Relaxed structures from a DFT study of these cases:
- Mo(CO)6 adsorbed on a full inhibitor layer of benzenethiol (bound by PhSH + NH2* → C6H5S* + NH3; 3.4 per nm²) on amorphous Si3N4 with 4.3 NH2 and 4.3 NH per nm²
- the reaction [C6H5S]* + Mo(CO)6 → [C6H5S]Mo(CO)5* + CO at a full inhibitor layer of benzenethiol (bound by PhSH + NH2* → C6H5S* + NH3; 3.4 per nm²) on amorphous Si3N4 with 4.3 NH2 and 4.3 NH per nm²
- the reaction Mo(CO)6 → MoC6O6(NH2)* (in which the surface's Si-N bond parts, with what it took from the surface in brackets) at a full inhibitor layer of benzenethiol (bound by PhSH + NH2* → C6H5S* + NH3; 3.4 per nm²) on amorphous Si3N4 with 4.3 NH2 and 4.3 NH per nm²
- Mo(CO)6 adsorbed on a full inhibitor layer of benzenethiol (bound by PhSH + NH2* → C6H5S* + NH3; 3.4 per nm²), less one molecule per cell, on amorphous Si3N4 with 4.3 NH2 and 4.3 NH per nm²
- the reaction Mo(CO)6 → Mo(CO)5* + CO at a full inhibitor layer of benzenethiol (bound by PhSH + NH2* → C6H5S* + NH3; 3.4 per nm²), less one molecule per cell, on amorphous Si3N4 with 4.3 NH2 and 4.3 NH per nm²
- the reaction Mo(CO)6 → MoC6O6(NH2)* (in which the surface's Si-N bond parts, with what it took from the surface in brackets) at a full inhibitor layer of benzenethiol (bound by PhSH + NH2* → C6H5S* + NH3; 3.4 per nm²), less one molecule per cell, on amorphous Si3N4 with 4.3 NH2 and 4.3 NH per nm²
- the reaction [C6H5S]* + Mo(CO)6 → [C6H5S]Mo(CO)5* + CO at a full inhibitor layer of benzenethiol (bound by PhSH + NH2* → C6H5S* + NH3; 3.4 per nm²), less one molecule per cell, on amorphous Si3N4 with 4.3 NH2 and 4.3 NH per nm²

They can include metastable forms and reference structures, such as a clean host or a free molecule. Learned potentials proposed many of the starting structures, and made any amorphous part.

A slab (C24H40N42S4Si31), relaxed in r2SCAN+rVV10 with the first 39 atoms held:
141
Lattice="10.7284 0 0 0.5929 10.8538 0 0 0 27.5" pbc="T T F"
H 2.188 4.547 6
H 5.754 2.33 6.18
H 10.494 4.261 6.169
H 3.997 7.335 6.398
H 6.981 8.052 6.417
H 3.483 2.948 6.589
H 6.258 10.457 6.727
H 5.228 4.859 6.786
Si 1.007 4.577 6.898
H 1.956 8.568 7.009
H 10.335 1.802 7.178
N 3.734 6.919 7.282
Si 5.192 1.868 7.478
N 3.711 2.662 7.536
N 8.811 6.255 7.483
H 2.967 10.382 7.474
N 5.474 0.144 7.553
H 8.732 0.884 7.605
H 11.187 8.916 7.608
N 0.959 6.191 7.706
Si 7.428 7.49 7.714
N 8.138 0.096 7.828
Si 4.791 5.75 7.882
Si 2.231 7.385 7.867
N 10.335 8.554 8.019
N 1.193 3.546 8.275
Si 10.277 6.88 8.401
N 3.258 10.443 8.433
Si 10.619 2.415 8.501
N 6.178 6.616 8.522
Si 6.697 0.455 8.707
N 6.376 2.136 8.839
Si 2.889 3.427 8.774
Si 9.291 9.658 8.783
Si 8.696 4.95 8.914
N 7.897 8.588 8.904
N 9.094 3.269 8.985
N 3.942 4.813 9.137
N 2.371 7.853 9.543
N 0.542 1.139 9.548
Si 2.261 0.8 9.614
Si 3.483 9.258 9.629
Si 7.494 3.03 9.84
N 9.797 5.962 9.775
N 7.273 4.74 9.89
N 3.059 2.281 10.024
N 4.983 8.64 10.016
Si 6.641 8.921 10.037
Si 6.426 6.199 10.216
N 7.103 10.533 10.34
N 9.643 10.543 10.308
Si 3.929 5.086 10.828
N 3.421 10.559 10.796
Si 10.525 0.284 10.891
Si 1.975 7.068 11.105
N 7.03 7.594 11.097
N 5.011 6.282 11.232
N 2.319 5.342 11.32
Si 10.048 5.764 11.432
N 7.767 2.464 11.469
Si 8.427 10.344 11.505
Si 4.713 7.939 11.62
N 0.969 9.701 11.595
Si 3.635 2.453 11.658
N 4.631 3.798 11.668
N 11.11 7.081 11.698
N 10.55 4.127 11.771
N 3.047 7.993 12.137
N 4.74 1.255 12.189
N 10.491 1.389 12.248
Si 4.38 10.701 12.232
Si 9.438 2.803 12.281
N 8.966 8.864 12.334
Si 1.438 4.251 12.394
Si 10.645 8.582 12.405
Si 6.442 1.747 12.533
N 8.747 6.035 12.5
Si 7.935 7.508 12.525
H 4.87 4.116 12.605
N 5.279 9.28 12.597
N 2.212 2.705 12.66
Si 2.138 9.356 12.822
N 7.372 0.373 12.901
H 8.588 5.303 13.192
Si 1.256 1.351 13.262
N 2.95 10.825 13.29
H 5.521 9.173 13.578
H 7.834 10.654 13.724
N 9.076 3.364 13.838
N 0.871 8.79 13.847
S 6.09 2.974 14.305
S 1.05 5.173 14.331
H 8.339 2.999 14.417
H 9.834 3.771 14.376
H 3.815 6.168 14.377
S 6.849 7.502 14.397
H 0.97 8.065 14.546
S 0.437 1.531 15.267
C 3.621 5.612 15.29
H 9.087 9.046 15.392
H 3.095 10.096 15.373
H 8.096 1.21 15.517
C 2.395 4.974 15.47
C 8.194 7.091 15.497
C 5.996 1.735 15.583
H 7.548 5.058 15.768
C 9.133 8.061 15.841
H 3.901 2.079 15.91
C 7.146 1.068 16.022
C 8.266 5.816 16.059
H 5.524 6.059 16.153
C 4.787 1.556 16.252
C 4.577 5.556 16.298
C 2.559 10.187 16.304
C 1.03 0.353 16.465
C 2.137 4.291 16.663
H 1.184 3.797 16.791
C 10.139 7.757 16.75
C 9.269 5.525 16.975
H 10.874 8.512 17.003
C 7.074 0.224 17.124
H 3.546 8.513 17.195
C 10.205 6.493 17.325
C 2.821 9.306 17.349
C 4.738 0.739 17.376
H 9.322 4.531 17.406
C 4.323 4.878 17.483
H 8.559 10.557 17.454
C 0.389 0.489 17.706
C 3.098 4.247 17.664
C 5.874 0.066 17.808
H 10.384 1.278 17.841
H 3.802 0.623 17.907
H 10.995 6.26 18.029
H 5.078 4.842 18.259
H 2.89 3.707 18.581
C 2.182 9.44 18.574
H 6.418 10.276 18.679
C 1.265 10.472 18.748
H 2.394 8.75 19.383
H 0.755 10.599 19.696

A slab (C24H40N42S4Si31), relaxed in r2SCAN+rVV10 with the first 39 atoms held:
141
Lattice="10.7284 0 0 0.5929 10.8538 0 0 0 27.5" pbc="T T F"
H 2.188 4.547 6
H 5.754 2.33 6.18
H 10.494 4.261 6.169
H 3.997 7.335 6.398
H 6.981 8.052 6.417
H 3.483 2.948 6.589
H 6.258 10.457 6.727
H 5.228 4.859 6.786
Si 1.007 4.577 6.898
H 1.956 8.568 7.009
H 10.335 1.802 7.178
N 3.734 6.919 7.282
Si 5.192 1.868 7.478
N 3.711 2.662 7.536
N 8.811 6.255 7.483
H 2.967 10.382 7.474
N 5.474 0.144 7.553
H 8.732 0.884 7.605
H 11.187 8.916 7.608
N 0.959 6.191 7.706
Si 7.428 7.49 7.714
N 8.138 0.096 7.828
Si 4.791 5.75 7.882
Si 2.231 7.385 7.867
N 10.335 8.554 8.019
N 1.193 3.546 8.275
Si 10.277 6.88 8.401
N 3.258 10.443 8.433
Si 10.619 2.415 8.501
N 6.178 6.616 8.522
Si 6.697 0.455 8.707
N 6.376 2.136 8.839
Si 2.889 3.427 8.774
Si 9.291 9.658 8.783
Si 8.696 4.95 8.914
N 7.897 8.588 8.904
N 9.094 3.269 8.985
N 3.942 4.813 9.137
N 2.371 7.853 9.543
Si 2.264 0.803 9.611
N 0.546 1.145 9.553
Si 3.48 9.261 9.631
Si 7.494 3.027 9.846
N 9.792 5.962 9.779
N 7.274 4.738 9.897
N 3.068 2.281 10.016
N 4.982 8.649 10.028
Si 6.642 8.919 10.036
Si 6.425 6.2 10.219
N 7.106 10.53 10.336
N 9.649 10.553 10.303
Si 3.929 5.089 10.826
N 3.417 10.563 10.792
Si 10.532 0.286 10.896
Si 1.971 7.071 11.106
N 7.03 7.595 11.099
N 5.007 6.288 11.23
N 2.317 5.344 11.318
Si 10.035 5.769 11.441
N 7.766 2.447 11.476
Si 8.434 10.349 11.494
Si 3.642 2.458 11.646
Si 4.705 7.943 11.628
N 0.968 9.704 11.608
N 4.643 3.804 11.669
N 11.105 7.081 11.692
N 10.532 4.132 11.794
N 3.038 7.995 12.144
N 4.742 1.252 12.16
Si 4.369 10.703 12.23
N 10.489 1.388 12.255
Si 9.435 2.795 12.296
N 8.971 8.869 12.314
Si 1.436 4.255 12.389
Si 10.645 8.581 12.402
Si 6.437 1.728 12.537
N 8.739 6.047 12.521
Si 7.931 7.525 12.531
N 2.219 2.715 12.633
H 4.882 4.154 12.593
N 5.267 9.278 12.623
Si 2.133 9.361 12.844
N 7.365 0.356 12.91
H 8.562 5.32 13.212
Si 1.263 1.373 13.259
N 2.945 10.831 13.283
H 5.307 9.148 13.632
H 7.709 10.566 13.652
N 9.072 3.321 13.87
N 0.862 8.769 13.855
S 5.981 2.932 14.312
S 1.014 5.169 14.319
H 9.837 3.772 14.366
H 3.651 6.474 14.386
S 6.873 7.624 14.413
H 8.506 2.803 14.52
H 0.978 8.011 14.516
H 8.154 0.882 15.055
S 0.594 1.54 15.3
C 3.484 5.954 15.324
C 2.35 5.156 15.485
C 8.088 6.949 15.53
H 7.118 5.039 15.638
H 9.259 8.753 15.603
H 3.49 1.742 15.762
C 6.608 2.201 15.805
C 7.637 1.264 15.925
C 7.928 5.652 16.014
C 9.135 7.747 15.991
C 1.78 0.487 16.115
C 3.133 0.81 16.189
H 5.228 6.754 16.263
C 4.36 6.121 16.389
H 0.863 9.894 16.563
C 2.129 4.5 16.7
C 1.913 10.142 16.657
H 5.081 0.15 16.798
H 1.26 3.864 16.802
C 4.618 10.765 16.762
H 5.195 3.415 16.877
C 10.013 7.24 16.94
C 5.999 2.696 16.965
C 8.808 5.156 16.968
C 8.032 0.829 17.187
C 2.807 9.254 17.244
H 8.838 0.108 17.259
H 8.674 4.146 17.342
H 10.83 7.855 17.299
C 4.162 9.559 17.286
C 9.847 5.951 17.437
C 4.115 5.512 17.614
H 2.453 8.31 17.644
H 4.864 8.86 17.725
C 3.004 4.687 17.762
C 6.409 2.26 18.214
H 10.532 5.569 18.183
C 7.426 1.318 18.335
H 4.798 5.666 18.442
H 2.817 4.183 18.703
H 5.917 2.654 19.097
H 7.742 0.971 19.311

A slab (C30H40MoN42O6S4Si31), relaxed in r2SCAN+rVV10 with the first 39 atoms held:
154
Lattice="10.7284 0 0 0.5929 10.8538 0 0 0 30" pbc="T T F"
H 2.188 4.547 6
H 5.754 2.33 6.18
H 10.494 4.261 6.169
H 3.997 7.335 6.398
H 6.981 8.052 6.417
H 3.483 2.948 6.589
H 6.258 10.457 6.727
H 5.228 4.859 6.786
Si 1.007 4.577 6.898
H 1.956 8.568 7.009
H 10.335 1.802 7.178
N 3.734 6.919 7.282
Si 5.192 1.868 7.478
N 3.711 2.662 7.536
N 8.811 6.255 7.483
H 2.967 10.382 7.474
N 5.474 0.144 7.553
H 8.732 0.884 7.606
H 11.187 8.916 7.608
N 0.959 6.191 7.706
Si 7.428 7.49 7.714
N 8.138 0.096 7.828
Si 4.791 5.75 7.882
Si 2.231 7.385 7.867
N 10.335 8.554 8.019
N 1.193 3.546 8.275
Si 10.277 6.88 8.401
N 3.258 10.443 8.433
Si 10.619 2.415 8.501
N 6.178 6.616 8.522
Si 6.697 0.455 8.707
N 6.376 2.136 8.839
Si 2.889 3.427 8.774
Si 9.291 9.658 8.783
Si 8.696 4.95 8.914
N 7.897 8.588 8.904
N 9.094 3.269 8.985
N 3.942 4.813 9.137
N 2.371 7.853 9.543
N 0.54 1.135 9.548
Si 2.26 0.794 9.616
Si 3.483 9.259 9.636
Si 7.482 3.033 9.84
N 9.786 5.977 9.771
N 7.275 4.748 9.897
N 3.064 2.275 10.01
N 4.986 8.631 9.994
Si 6.633 8.934 10.024
Si 6.421 6.206 10.222
N 9.652 10.515 10.309
N 7.112 10.535 10.351
Si 3.938 5.08 10.827
N 3.414 10.559 10.806
Si 10.525 0.281 10.895
Si 2.005 7.079 11.111
N 5.014 6.277 11.236
N 6.981 7.635 11.15
N 2.334 5.347 11.324
Si 10.066 5.769 11.416
N 7.739 2.449 11.459
Si 8.441 10.317 11.507
Si 3.643 2.44 11.636
Si 4.764 7.949 11.634
N 0.966 9.715 11.642
N 4.645 3.785 11.66
N 10.554 4.123 11.711
N 0.403 7.078 11.69
N 3.077 8.023 12.131
N 4.739 1.233 12.153
N 10.458 1.409 12.227
Si 9.417 2.824 12.229
Si 4.347 10.694 12.275
Si 1.435 4.235 12.36
Si 10.67 8.563 12.42
N 8.986 8.849 12.354
Si 6.421 1.714 12.537
N 8.753 6.031 12.478
Si 7.955 7.501 12.542
N 2.215 2.695 12.619
H 4.885 4.127 12.588
N 5.225 9.266 12.689
N 7.279 0.284 12.899
Si 2.145 9.354 12.866
H 6.166 9.502 12.981
H 8.607 5.268 13.144
Si 1.242 1.365 13.24
N 2.921 10.837 13.313
N 8.965 3.42 13.742
H 7.601 0.002 13.814
N 0.889 8.731 13.871
H 8.041 3.329 14.136
S 5.961 2.948 14.303
S 0.974 5.109 14.28
H 9.663 3.725 14.408
H 3.869 5.761 14.352
S 6.925 7.356 14.507
H 1.038 7.957 14.506
O 4.61 0.358 15.099
S 0.304 1.54 15.145
H 8.513 1.578 15.232
H 9.539 8.411 15.247
C 3.549 5.358 15.309
C 2.251 4.881 15.474
C 8.284 6.679 15.468
C 9.4 7.461 15.749
C 5.681 10.398 15.747
C 6.569 2.289 15.845
H 7.261 4.829 15.848
C 7.834 1.751 16.053
C 8.108 5.452 16.099
H 5.414 5.736 16.26
O 3.088 8.266 16.283
C 1.158 0.675 16.43
C 4.405 5.376 16.398
H 2.847 1.978 16.512
C 4.208 8.371 16.495
H 10.904 10.085 16.567
C 1.851 4.373 16.71
C 10.293 7.054 16.729
H 4.718 2.845 16.763
H 0.867 3.936 16.8
C 5.717 2.479 16.934
Mo 6.181 8.783 16.879
C 2.316 1.179 17.007
H 0.429 7.668 16.954
C 1.059 10.487 17.045
C 8.982 5.073 17.11
C 8.264 1.49 17.349
H 9.259 1.094 17.501
C 10.049 5.894 17.453
C 8.043 9.28 17.542
H 8.805 4.145 17.64
C 3.972 4.973 17.657
C 2.698 4.449 17.806
C 6.441 7.174 18.097
C 2.744 0.684 18.228
C 6.158 2.218 18.223
O 8.978 9.509 18.165
H 10.703 5.622 18.271
C 1.487 10.003 18.274
C 7.44 1.731 18.439
H 4.643 5.023 18.504
C 5.759 9.643 18.564
H 3.633 1.094 18.686
H 2.365 4.076 18.769
H 0.924 9.217 18.764
O 6.575 6.377 18.912
C 2.618 10.537 18.875
H 5.494 2.397 19.061
H 7.784 1.517 19.443
O 5.636 10.099 19.62
H 2.951 10.172 19.839
O 8.878 4.574 20.524
C 7.884 4.156 20.85

A slab (C29H40MoN42O5S4Si31), relaxed in r2SCAN+rVV10 with the first 39 atoms held:
152
Lattice="10.7284 0 0 0.5929 10.8538 0 0 0 30" pbc="T T F"
H 2.188 4.547 6
H 5.754 2.33 6.18
H 10.494 4.261 6.169
H 3.997 7.335 6.398
H 6.981 8.052 6.417
H 3.483 2.948 6.589
H 6.258 10.457 6.727
H 5.228 4.859 6.786
Si 1.007 4.577 6.898
H 1.956 8.568 7.009
H 10.335 1.802 7.178
N 3.734 6.919 7.282
Si 5.192 1.868 7.478
N 3.711 2.662 7.536
N 8.811 6.255 7.483
H 2.967 10.382 7.474
N 5.474 0.144 7.553
H 8.732 0.884 7.606
H 11.187 8.916 7.608
N 0.959 6.191 7.706
Si 7.428 7.49 7.714
N 8.138 0.096 7.828
Si 4.791 5.75 7.882
Si 2.231 7.385 7.867
N 10.335 8.554 8.019
N 1.193 3.546 8.275
Si 10.277 6.88 8.401
N 3.258 10.443 8.433
Si 10.619 2.415 8.501
N 6.178 6.616 8.522
Si 6.697 0.455 8.707
N 6.376 2.136 8.839
Si 2.889 3.427 8.774
Si 9.291 9.658 8.783
Si 8.696 4.95 8.914
N 7.897 8.588 8.904
N 9.094 3.269 8.985
N 3.942 4.813 9.137
N 2.371 7.853 9.543
N 0.54 1.135 9.548
Si 2.26 0.794 9.616
Si 3.483 9.259 9.636
Si 7.482 3.033 9.84
N 9.786 5.977 9.771
N 7.275 4.748 9.897
N 3.064 2.275 10.01
N 4.986 8.631 9.994
Si 6.633 8.935 10.024
Si 6.421 6.206 10.222
N 9.652 10.515 10.309
N 7.112 10.535 10.351
Si 3.937 5.08 10.827
N 3.414 10.559 10.806
Si 10.524 0.281 10.895
Si 2.005 7.079 11.111
N 5.014 6.277 11.236
N 6.98 7.635 11.151
N 2.333 5.347 11.322
Si 10.065 5.77 11.416
N 7.739 2.448 11.459
Si 8.441 10.318 11.507
Si 3.643 2.44 11.636
Si 4.763 7.949 11.634
N 0.965 9.715 11.641
N 4.645 3.786 11.66
N 10.554 4.123 11.711
N 0.403 7.078 11.69
N 3.077 8.023 12.131
N 4.739 1.233 12.153
N 10.457 1.409 12.227
Si 9.417 2.824 12.229
Si 4.346 10.695 12.275
Si 1.435 4.235 12.358
Si 10.669 8.564 12.42
N 8.986 8.849 12.355
Si 6.421 1.715 12.538
N 8.753 6.032 12.479
Si 7.955 7.5 12.543
N 2.214 2.696 12.618
H 4.885 4.128 12.588
N 5.224 9.266 12.689
N 7.28 0.286 12.899
Si 2.145 9.354 12.865
H 6.165 9.5 12.983
H 8.604 5.265 13.142
Si 1.242 1.366 13.24
N 2.921 10.838 13.314
N 8.969 3.426 13.741
H 8.187 10.85 13.815
N 0.889 8.732 13.87
H 8.054 3.317 14.15
S 5.963 2.949 14.302
S 0.975 5.113 14.277
H 3.871 5.76 14.349
H 9.673 3.734 14.4
S 6.925 7.355 14.509
H 1.038 7.958 14.506
O 4.615 0.352 15.092
S 0.305 1.547 15.145
H 8.514 1.576 15.242
H 9.536 8.419 15.239
C 3.55 5.359 15.306
C 2.252 4.884 15.471
C 8.285 6.685 15.473
C 9.4 7.471 15.746
C 5.678 10.392 15.745
C 6.567 2.29 15.846
H 7.266 4.836 15.868
C 7.833 1.756 16.06
C 8.113 5.462 16.113
H 5.415 5.734 16.258
O 3.082 8.267 16.282
C 1.155 0.679 16.43
C 4.405 5.376 16.396
H 2.844 1.98 16.517
C 4.2 8.373 16.5
H 10.896 10.093 16.563
C 1.85 4.377 16.707
C 10.298 7.071 16.724
H 4.714 2.844 16.757
H 0.865 3.942 16.797
C 5.713 2.482 16.932
H 0.435 7.686 16.943
Mo 6.174 8.783 16.884
C 2.312 1.18 17.01
C 1.052 10.492 17.043
C 8.991 5.09 17.123
C 8.263 1.509 17.359
H 9.26 1.118 17.515
C 10.059 5.913 17.455
C 8.034 9.289 17.542
H 8.814 4.167 17.662
C 3.971 4.977 17.655
C 2.696 4.453 17.804
C 6.438 7.169 18.103
C 2.737 0.683 18.231
C 6.152 2.232 18.224
O 8.971 9.525 18.16
H 10.719 5.647 18.269
C 1.477 10.006 18.273
C 7.438 1.758 18.446
H 4.642 5.027 18.502
C 5.75 9.645 18.567
H 3.625 1.092 18.692
H 2.363 4.081 18.766
H 0.912 9.22 18.76
O 6.576 6.373 18.917
C 2.608 10.537 18.876
H 5.484 2.412 19.058
H 7.786 1.561 19.453
O 5.627 10.102 19.622
H 2.939 10.169 19.84

A slab (C24H37MoN43O6S3Si31), relaxed in r2SCAN+rVV10 with the first 39 atoms held:
145
Lattice="10.7284 0 0 0.5929 10.8538 0 0 0 32.5" pbc="T T F"
H 2.188 4.547 6
H 5.754 2.33 6.18
H 10.494 4.261 6.169
H 3.997 7.335 6.398
H 6.981 8.052 6.418
H 3.483 2.948 6.589
H 6.258 10.457 6.727
H 5.228 4.859 6.786
Si 1.007 4.577 6.898
H 1.956 8.568 7.009
H 10.335 1.802 7.179
N 3.734 6.919 7.282
Si 5.192 1.868 7.478
N 3.711 2.662 7.536
N 8.811 6.255 7.483
H 2.967 10.382 7.474
N 5.474 0.144 7.553
H 8.732 0.884 7.606
H 11.187 8.916 7.608
N 0.959 6.191 7.706
Si 7.428 7.49 7.714
N 8.138 0.096 7.828
Si 4.791 5.75 7.882
Si 2.231 7.385 7.867
N 10.335 8.554 8.019
N 1.193 3.546 8.275
Si 10.277 6.88 8.401
N 3.258 10.443 8.433
Si 10.619 2.415 8.501
N 6.178 6.616 8.522
Si 6.697 0.455 8.707
N 6.376 2.136 8.839
Si 2.889 3.427 8.774
Si 9.291 9.658 8.783
Si 8.696 4.95 8.914
N 7.897 8.588 8.904
N 9.094 3.269 8.985
N 3.942 4.813 9.137
N 2.371 7.853 9.543
Si 2.258 0.799 9.616
N 0.538 1.141 9.561
Si 3.482 9.261 9.631
Si 7.488 3.036 9.844
N 9.801 5.955 9.776
N 7.271 4.744 9.884
N 3.066 2.275 10.012
N 4.981 8.639 10.018
Si 6.639 8.918 10.037
Si 6.427 6.202 10.213
N 7.109 10.528 10.346
N 9.654 10.509 10.31
Si 3.938 5.088 10.83
N 3.419 10.56 10.8
Si 10.523 0.279 10.906
Si 1.978 7.069 11.106
N 7.051 7.588 11.087
N 5.014 6.29 11.233
N 2.327 5.343 11.325
Si 10.051 5.755 11.434
N 7.75 2.497 11.485
Si 8.436 10.287 11.498
Si 3.655 2.457 11.635
N 4.659 3.795 11.643
Si 4.697 7.942 11.623
N 0.969 9.705 11.632
N 11.114 7.074 11.693
N 10.545 4.118 11.793
N 3.038 7.996 12.147
N 4.75 1.251 12.169
Si 4.373 10.7 12.245
N 10.475 1.379 12.268
Si 9.429 2.797 12.297
Si 1.447 4.25 12.394
Si 10.662 8.563 12.418
N 8.981 8.833 12.362
Si 6.445 1.71 12.517
N 8.751 6.014 12.506
Si 7.937 7.483 12.523
N 2.241 2.718 12.631
H 4.964 4.087 12.568
N 5.279 9.274 12.592
N 7.344 0.31 12.858
Si 2.145 9.37 12.857
H 8.585 5.282 13.196
Si 1.265 1.397 13.263
N 2.959 10.837 13.309
H 5.497 9.162 13.576
H 7.751 0.088 13.75
N 9.014 3.319 13.867
N 0.881 8.762 13.877
S 0.951 5.197 14.3
S 6.116 2.764 14.42
H 8.358 2.815 14.447
H 9.809 3.633 14.418
H 3.672 6.36 14.428
S 6.768 7.384 14.351
H 1.017 7.975 14.501
N 0.731 1.728 14.848
H 6.661 10.63 14.817
H 10.567 1.324 15.089
H 9.259 8.629 15.173
C 5.087 1.632 15.336
C 5.305 0.254 15.416
C 3.416 5.917 15.386
C 2.216 5.219 15.533
C 8.01 6.918 15.537
H 1.412 1.544 15.572
O 8.687 0.294 15.693
C 9.109 7.742 15.774
C 4.094 2.209 16.126
H 3.924 3.275 16.069
H 6.999 5.099 16.081
C 7.833 5.758 16.291
H 5.297 9.255 16.298
C 5.123 10.326 16.264
H 5.183 6.618 16.367
C 4.258 6.068 16.482
C 8.584 0.305 16.833
C 1.883 4.67 16.775
C 10.021 7.412 16.768
H 0.955 4.121 16.871
H 10.892 8.039 16.92
C 3.347 1.424 16.996
C 3.554 0.051 17.066
C 8.731 5.458 17.309
H 2.599 1.901 17.621
C 9.822 6.283 17.556
C 3.918 5.54 17.723
H 3.555 10.29 17.735
H 8.577 4.566 17.907
C 2.726 4.838 17.865
H 10.527 6.039 18.341
O 6.096 2.584 18.588
H 4.581 5.675 18.569
O 6.979 8.722 18.645
C 6.885 1.764 18.66
C 7.673 9.621 18.727
H 2.453 4.412 18.824
Mo 8.39 0.366 18.859
C 9.761 1.881 18.929
O 10.551 2.708 18.947
C 10.541 9.915 19.137
O 0.702 9.223 19.321
C 8.121 0.45 20.899
O 7.966 0.504 22.028

A slab (C24H37MoN43O6S3Si31), relaxed in r2SCAN+rVV10 with the first 39 atoms held:
145
Lattice="10.7284 0 0 0.5929 10.8538 0 0 0 32.5" pbc="T T F"
H 2.188 4.547 6
H 5.754 2.33 6.18
H 10.494 4.261 6.169
H 3.997 7.335 6.398
H 6.981 8.052 6.418
H 3.483 2.948 6.589
H 6.258 10.457 6.727
H 5.228 4.859 6.786
Si 1.007 4.577 6.898
H 1.956 8.568 7.009
H 10.335 1.802 7.179
N 3.734 6.919 7.282
Si 5.192 1.868 7.478
N 3.711 2.662 7.536
N 8.811 6.255 7.483
H 2.967 10.382 7.474
N 5.474 0.144 7.553
H 8.732 0.884 7.606
H 11.187 8.916 7.608
N 0.959 6.191 7.706
Si 7.428 7.49 7.714
N 8.138 0.096 7.828
Si 4.791 5.75 7.882
Si 2.231 7.385 7.867
N 10.335 8.554 8.019
N 1.193 3.546 8.275
Si 10.277 6.88 8.401
N 3.258 10.443 8.433
Si 10.619 2.415 8.501
N 6.178 6.616 8.522
Si 6.697 0.455 8.707
N 6.376 2.136 8.839
Si 2.889 3.427 8.774
Si 9.291 9.658 8.783
Si 8.696 4.95 8.914
N 7.897 8.588 8.904
N 9.094 3.269 8.985
N 3.942 4.813 9.137
N 2.371 7.853 9.543
N 0.542 1.136 9.542
Si 2.26 0.8 9.611
Si 3.481 9.26 9.631
Si 7.491 3.032 9.842
N 9.798 5.959 9.778
N 7.272 4.742 9.89
N 3.067 2.276 10.013
N 4.981 8.644 10.028
Si 6.642 8.92 10.039
Si 6.425 6.201 10.215
N 7.105 10.533 10.341
N 9.644 10.535 10.309
Si 3.929 5.087 10.827
N 3.41 10.56 10.799
Si 10.523 0.288 10.889
Si 1.971 7.069 11.106
N 7.041 7.589 11.091
N 5.01 6.285 11.23
N 2.314 5.341 11.309
Si 10.049 5.763 11.436
N 7.754 2.478 11.48
Si 8.427 10.344 11.508
Si 3.633 2.45 11.645
Si 4.702 7.937 11.63
N 0.965 9.711 11.616
N 4.631 3.798 11.672
N 11.106 7.085 11.697
N 10.537 4.128 11.795
N 3.037 7.993 12.145
N 4.736 1.248 12.173
N 10.481 1.393 12.23
Si 4.37 10.693 12.236
Si 9.433 2.792 12.297
N 8.962 8.868 12.349
Si 1.44 4.242 12.383
Si 10.642 8.584 12.407
Si 6.428 1.743 12.526
N 8.749 6.041 12.509
Si 7.927 7.512 12.529
N 2.211 2.698 12.627
H 4.847 4.126 12.611
N 5.281 9.273 12.606
Si 2.136 9.359 12.841
N 7.372 0.38 12.9
H 8.574 5.329 13.209
Si 1.25 1.361 13.258
N 2.958 10.816 13.313
H 5.459 9.167 13.601
H 7.861 10.672 13.734
N 9.101 3.223 13.911
N 0.863 8.772 13.863
H 8.178 3.18 14.325
S 1.119 5.153 14.328
S 6.031 2.899 14.362
H 9.723 3.87 14.382
S 6.812 7.461 14.385
H 0.983 7.985 14.489
N 0.753 1.491 14.891
H 3.22 7.015 14.93
H 10.557 1.885 15.029
H 4.079 0.849 15.072
C 2.575 5.007 15.343
H 0.829 0.601 15.366
H 9.295 8.65 15.358
C 6.093 1.502 15.472
C 3.388 6.126 15.528
C 8.077 6.878 15.496
C 4.999 0.647 15.609
H 7.07 5.016 15.836
C 9.179 7.673 15.813
H 2.174 2.981 15.917
H 8.116 1.912 16.08
C 2.806 3.846 16.082
C 7.927 5.626 16.091
C 7.264 1.253 16.191
O 2.451 9.29 16.446
C 5.696 10.379 16.427
C 4.401 6.095 16.48
H 4.858 9.697 16.498
H 5.025 6.969 16.626
C 10.138 7.191 16.696
H 11.011 7.796 16.913
C 7.346 0.142 17.021
C 3.834 3.821 17.018
C 8.881 5.166 16.992
C 6.866 10.12 17.131
C 4.621 4.947 17.232
C 9.994 5.942 17.289
H 8.759 4.191 17.447
C 2.196 9.735 17.468
H 4.021 2.916 17.583
H 8.856 10.804 17.566
H 6.948 9.237 17.755
O 10.522 2.212 17.974
H 5.412 4.927 17.974
H 10.754 5.57 17.967
C 0.309 1.309 18.448
C 3.029 0.595 19.337
Mo 1.786 10.519 19.314
O 4.052 1.096 19.401
C 10.69 9.577 19.406
O 9.677 9.06 19.505
C 2.646 8.856 20.16
O 3.124 7.924 20.612
C 0.831 0.449 21.18
O 0.634 0.89 22.214
